Relaxed point defects in Al3Sb2GaAs2 (P-4m2)

Each is one defect in a periodic cell, named by the atoms that it adds and removes. Nearby atoms may have rearranged, and its site needn't be the most stable one. Unless it was free, the lattice is the bulk crystal's, which may come from another functional.

One interstitial H atom (Al48As32Ga16HSb32, charge +1), loosely relaxed in r2SCAN+rVV10:
129
Lattice="8.3543 8.3543 0 -8.3543 8.3543 0 0 0 23.5104" pbc="T T T"
Sb -0.299 2.087 1.398
Sb -4.17 6.26 1.585
Sb 0.001 6.262 1.589
Sb 4.184 6.27 1.586
Sb -4.053 10.443 1.562
Sb 0.042 10.441 1.577
Sb 4.22 10.442 1.587
Sb 0.002 14.623 1.589
H 1.346 2.092 2.019
Ga 2.097 6.279 3.143
Ga 2.098 14.605 3.143
Ga -2.086 6.27 3.155
Ga -2.003 10.442 3.198
Ga 2.12 10.444 3.162
Ga -2.085 14.614 3.155
Ga 6.235 10.442 3.288
Ga -5.909 10.444 3.379
Sb -2.081 8.344 4.739
Sb 2.093 8.353 4.726
Sb -2.081 12.54 4.739
Sb 2.093 12.533 4.729
Sb -2.084 4.211 4.763
Sb 2.084 4.227 4.762
Sb -6.267 8.305 4.76
Sb 6.267 8.319 4.763
Al 4.166 8.347 6.348
Al 0.009 8.353 6.337
Al 0.008 12.533 6.338
Al 4.169 12.536 6.347
Al -0.005 0.006 6.364
Al -0.006 4.17 6.368
Al -4.162 8.344 6.353
Al -4.163 12.54 6.352
As 0.002 2.087 7.709
As -4.174 6.263 7.707
As 0.011 6.268 7.7
As 4.181 6.266 7.707
As -4.178 10.442 7.69
As 0.002 10.442 7.69
As 4.174 10.442 7.691
As 0.01 14.619 7.699
Al -2.086 10.442 9.049
Al -6.263 6.266 9.063
Al -2.083 6.264 9.056
Al 2.092 6.264 9.064
Al -6.259 10.442 9.061
Al 2.087 10.443 9.053
Al 6.257 10.442 9.056
Al -2.083 14.62 9.056
As -2.09 4.176 10.398
As 2.088 4.175 10.402
As -6.266 8.355 10.403
As -2.09 8.354 10.394
As 2.088 8.356 10.4
As 6.264 8.354 10.397
As -2.089 12.53 10.394
As 2.087 12.529 10.4
Al -4.179 4.177 11.752
Al -0.005 4.175 11.752
Al 4.178 4.176 11.752
Al -4.177 8.355 11.753
Al -0.003 8.354 11.75
Al 4.176 8.353 11.753
Al 8.35 8.355 11.752
Al -0.004 12.531 11.75
As -0.009 2.088 13.097
As -4.181 6.266 13.099
As -0.007 6.265 13.097
As 4.173 6.265 13.1
As -4.179 10.443 13.1
As -0.006 10.442 13.096
As 4.174 10.443 13.099
As -0.006 14.62 13.097
Al 2.079 2.089 14.439
Al -2.094 6.266 14.449
Al 2.081 6.264 14.444
Al 6.261 6.265 14.448
Al 2.082 10.443 14.442
Al 2.082 14.62 14.445
Al -2.091 10.443 14.45
Al 6.26 10.442 14.45
As -2.096 4.178 15.803
As 2.078 4.173 15.793
As -6.278 8.358 15.792
As -2.092 8.354 15.803
As 2.08 8.355 15.794
As 6.259 8.352 15.802
As -2.093 12.532 15.804
As 2.081 12.53 15.795
Al 4.165 4.168 17.147
Al -4.19 8.361 17.144
Al -0.006 4.18 17.156
Al -0.002 8.355 17.159
Al 4.165 8.353 17.15
Al 8.349 8.353 17.157
Al -0.002 12.53 17.159
Al 4.166 12.532 17.153
Sb -4.202 6.276 18.737
Sb 4.153 6.256 18.736
Sb 4.169 10.442 18.747
Sb -0.002 2.09 18.751
Sb 0.003 6.266 18.756
Sb -4.181 10.44 18.754
Sb -0.003 10.443 18.759
Sb 0.002 14.619 18.756
Ga 2.085 2.088 20.309
Ga -2.109 6.295 20.275
Ga 2.087 6.265 20.326
Ga -2.092 10.444 20.317
Ga 2.088 10.442 20.316
Ga 6.261 10.443 20.3
Ga -2.109 14.594 20.276
Ga 2.086 14.621 20.326
Sb -2.135 4.205 21.835
Sb 6.218 8.328 21.838
Sb 2.089 4.165 21.897
Sb -6.264 8.365 21.898
Sb -2.094 8.354 21.889
Sb 2.085 8.356 21.899
Sb -2.09 12.534 21.889
Sb 2.085 12.529 21.898
Al -0.05 4.251 23.407
Al -0.049 16.632 23.408
Al -4.176 4.178 23.489
Al 4.18 4.194 23.49
Al -4.176 8.337 23.491
Al -0.006 8.348 23.49
Al 4.176 8.352 23.491
Al -0.003 12.535 23.49

One interstitial H atom (Al48As32Ga16HSb32, charge -1), loosely relaxed in r2SCAN+rVV10:
129
Lattice="8.3543 8.3543 0 -8.3543 8.3543 0 0 0 23.5104" pbc="T T T"
Al -4.142 4.148 0.004
Al -0.039 4.208 0.005
Al -4.168 8.355 -0.002
Al -0.005 8.355 0.017
Al 4.183 8.354 0.018
Al -0.038 12.501 0.005
Al -4.142 12.561 0.004
Sb -0.049 2.105 1.567
Sb -4.126 6.249 1.57
Sb -0.029 6.281 1.632
Sb 4.207 6.28 1.633
Sb -0.029 10.428 1.633
Sb 4.208 10.429 1.633
Sb -4.128 10.461 1.571
Sb -0.049 14.604 1.567
Ga 2.088 2.15 3.055
Ga 2.089 14.558 3.053
Ga -2.105 6.338 3.25
Ga 2.089 6.269 3.171
Ga 6.286 6.332 3.247
Ga -2.106 10.372 3.25
Ga 2.089 10.44 3.171
Ga 6.286 10.377 3.247
Sb -6.262 8.354 4.478
Sb -2.085 4.18 4.726
Sb 2.09 4.167 4.722
Sb 2.093 8.355 4.74
Sb -2.087 12.529 4.727
Sb 2.09 12.542 4.722
Sb -2.28 8.355 4.902
Sb 6.462 8.354 4.891
Al 0 4.19 6.325
Al 4.182 4.193 6.325
Al -0.041 8.354 6.299
Al 4.228 8.355 6.297
Al -0.001 12.519 6.325
Al 4.183 12.515 6.324
Al -7.925 8.354 6.506
Al -4.602 8.354 6.51
H -6.267 8.35 7.362
As 0.012 2.139 7.712
As -4.182 6.212 7.71
As 0.007 6.275 7.682
As 4.174 6.276 7.683
As 0.007 10.434 7.681
As 4.173 10.433 7.683
As -4.181 10.497 7.711
As 0.012 14.57 7.712
Al -2.087 2.093 9.028
Al -2.086 6.26 9.03
Al 2.09 6.267 9.041
Al -2.085 10.448 9.031
Al 2.089 10.442 9.042
Al -2.087 14.616 9.029
Al -6.262 6.271 9.056
Al -6.261 10.443 9.057
As -2.088 4.176 10.397
As 2.089 4.192 10.415
As -6.266 8.356 10.428
As -2.092 8.354 10.386
As 2.09 8.354 10.399
As 6.271 8.355 10.385
As -2.087 12.533 10.397
As 2.09 12.518 10.412
Al -0.001 4.182 11.748
Al 4.179 4.182 11.748
Al -0.004 8.355 11.741
Al 4.184 8.354 11.742
Al 0 12.526 11.747
Al 4.179 12.527 11.747
Al -4.175 8.354 11.752
Al 8.352 8.353 11.753
As -0.005 2.091 13.104
As -4.173 6.263 13.105
As -0.005 6.271 13.105
As 4.182 6.27 13.105
As -4.174 10.446 13.104
As -0.005 10.439 13.106
As 4.183 10.439 13.105
As -0.006 14.616 13.105
Al 2.087 2.09 14.446
Al 2.088 6.268 14.447
Al 2.089 10.441 14.447
Al 2.088 14.618 14.445
Al -2.088 2.088 14.459
Al -2.09 6.267 14.459
Al 6.266 6.266 14.459
Al -2.091 10.442 14.458
As -2.089 4.178 15.816
As 2.089 4.178 15.804
As -6.268 8.354 15.799
As -2.094 8.354 15.82
As 2.086 8.355 15.805
As 6.268 8.354 15.819
As -2.09 12.531 15.816
As 2.089 12.531 15.804
Al 0.003 4.178 17.172
Al 4.173 4.178 17.173
Al -8.345 8.354 17.172
Al -4.192 8.354 17.172
Al 0.002 8.354 17.172
Al 4.17 8.354 17.171
Al 0.002 12.531 17.171
Al 4.173 12.53 17.173
Sb 0.012 2.089 18.769
Sb -4.191 6.266 18.77
Sb 0.01 6.266 18.77
Sb 4.166 6.268 18.77
Sb -4.191 10.442 18.77
Sb 0.009 10.443 18.77
Sb 4.166 10.441 18.77
Sb 0.012 14.619 18.769
Ga -2.091 6.273 20.319
Ga 6.268 6.273 20.319
Ga -2.091 10.436 20.319
Ga 6.268 10.436 20.319
Ga 2.088 2.098 20.363
Ga 2.088 6.264 20.359
Ga 2.088 10.444 20.359
Ga 2.088 14.611 20.362
Sb -2.09 4.177 21.873
Sb 2.086 4.186 21.947
Sb -6.262 8.355 21.918
Sb -2.082 8.354 21.9
Sb 2.089 8.354 21.928
Sb 6.26 8.354 21.9
Sb -2.09 12.532 21.873
Sb 2.087 12.522 21.946
Al 8.35 8.355 23.504

One interstitial H atom (Al48As32Ga16HSb32, atomic moments summing to 0.4 μB), loosely relaxed in r2SCAN+rVV10:
129
Lattice="8.3543 8.3543 0 -8.3543 8.3543 0 0 0 23.5104" pbc="T T T"
Sb -0.543 2.089 1.195
Sb -4.149 6.26 1.587
Sb 0.04 6.261 1.605
Sb 4.205 6.27 1.585
Sb -4.207 10.441 1.575
Sb -0.049 10.445 1.577
Sb 4.076 10.443 1.602
Sb 0.043 14.632 1.605
H 0.928 2.085 2.479
Ga -6.221 6.264 3.173
Ga -2.064 6.265 3.159
Ga 2.134 6.268 3.171
Ga -2.124 10.443 3.158
Ga 2.006 10.442 3.18
Ga 6.144 10.443 3.202
Ga -2.064 14.622 3.157
Ga -6.095 10.441 3.366
Sb -2.063 4.184 4.737
Sb 6.29 8.346 4.738
Sb -2.077 8.354 4.728
Sb 2.098 8.353 4.739
Sb -2.074 12.533 4.726
Sb 2.098 12.532 4.738
Sb 2.14 4.227 4.799
Sb -6.213 8.304 4.802
Al -4.157 4.176 6.332
Al 0.02 4.174 6.344
Al 0.01 8.349 6.331
Al -8.336 8.355 6.344
Al 4.196 8.355 6.332
Al 0.011 12.536 6.332
Al -4.129 8.33 6.373
Al -4.129 12.553 6.37
As 0.019 2.087 7.696
As -4.151 6.245 7.718
As 0.01 6.265 7.697
As 4.203 6.284 7.715
As -4.151 10.442 7.696
As 0.015 10.442 7.687
As 4.196 10.443 7.689
As 0.009 14.62 7.697
Al -2.072 2.087 9.049
Al -6.252 6.262 9.049
Al 2.103 6.267 9.048
Al -6.244 10.442 9.048
Al 2.104 10.442 9.043
Al -2.067 6.256 9.064
Al -2.068 10.442 9.052
Al -2.069 14.627 9.064
As -2.072 4.17 10.402
As 2.101 4.177 10.394
As -6.252 8.352 10.392
As -2.076 8.352 10.398
As 2.1 8.355 10.393
As 6.281 8.359 10.403
As -2.075 12.532 10.398
As 2.099 12.529 10.394
Al -4.167 4.175 11.746
Al 0.014 4.175 11.748
Al -8.339 8.355 11.747
Al -4.167 8.353 11.747
Al 0.012 8.353 11.746
Al 4.187 8.354 11.747
Al -4.166 12.53 11.746
Al 0.012 12.531 11.747
As 0.007 2.087 13.092
As -4.169 6.264 13.096
As 0.01 6.265 13.096
As 4.185 6.265 13.096
As -4.171 10.442 13.094
As 0.006 10.441 13.092
As 4.183 10.442 13.096
As 0.009 14.62 13.096
Al -2.081 2.088 14.441
Al -6.259 6.265 14.447
Al -2.081 6.265 14.445
Al 2.096 6.265 14.447
Al -6.265 10.442 14.437
Al -2.081 10.443 14.441
Al 2.092 10.442 14.44
Al -2.081 14.619 14.446
As -2.083 4.174 15.795
As 2.086 4.169 15.79
As -6.27 8.36 15.79
As -2.083 8.356 15.795
As 2.09 8.358 15.794
As 6.271 8.357 15.795
As -2.084 12.528 15.796
As 2.091 12.526 15.794
Al -4.182 8.37 17.139
Al 4.18 8.364 17.148
Al -4.182 12.518 17.142
Al 4.18 12.524 17.15
Al 0.002 4.176 17.156
Al -8.353 8.352 17.159
Al 0.005 8.357 17.159
Al 0.005 12.525 17.157
Sb -4.207 6.278 18.71
Sb -0.01 6.267 18.747
Sb 4.147 6.258 18.711
Sb -0.01 14.612 18.748
Sb 0.002 2.088 18.753
Sb -4.166 10.443 18.757
Sb 0.001 10.442 18.764
Sb 4.181 10.443 18.758
Ga -2.083 2.089 20.322
Ga 6.223 6.234 20.268
Ga -2.132 6.295 20.267
Ga 2.085 6.267 20.306
Ga -6.262 10.443 20.31
Ga -2.084 10.443 20.337
Ga 2.091 10.443 20.325
Ga 2.086 14.619 20.306
Sb -2.123 4.221 21.841
Sb 6.232 8.309 21.84
Sb 2.104 4.18 21.879
Sb -2.088 8.346 21.896
Sb 2.092 8.348 21.895
Sb -6.248 8.352 21.879
Sb -2.088 12.538 21.897
Sb 2.091 12.538 21.895
Al -0.021 4.268 23.402
Al -0.02 16.622 23.4
Al 4.177 4.181 23.499
Al -4.175 8.347 23.498
Al 0.004 8.347 23.499
Al 4.184 8.363 23.497
Al 0.004 12.545 23.5
Al 4.182 12.523 23.497
